Relaxed structures: Fm-3m GeTe(100) on Fm-3m PbSe(100)

1 cell of GeTe(100) on 1 of PbSe(100), with [01-1] along [011]; the film is strained by +3.4% and +3.4% in the plane and −0.2% along its normal. The learned potential PET-MAD placed the film on the substrate, for up to three pairs of terminations. DFT then relaxed up to 6 Å on each side of the interface, with the rest of the substrate held and the rest of the film rigid, and the same atoms of each slab alone.

The strained slab of Fm-3m GeTe(100) alone (8 Ge and 8 Te atoms), relaxed in r2SCAN+rVV10:
16
Lattice="4.3452 0 0 0 4.3452 0 0 0 34.56" pbc="T T F"
Te 4.329 4.113 6.818
Ge 2.156 2.283 6.997
Ge 4.331 0.051 9.594
Te 2.158 1.954 9.721
Ge 2.162 2.094 12.832
Te 4.334 4.267 12.832
Te 2.162 2.094 15.8
Ge 4.334 4.267 15.8
Ge 2.162 2.094 18.768
Te 4.334 4.267 18.768
Te 2.162 2.094 21.735
Ge 4.334 4.267 21.735
Te 4.335 4.088 24.881
Ge 2.162 2.216 24.979
Ge 4.333 0.091 27.63
Te 2.16 1.907 27.772
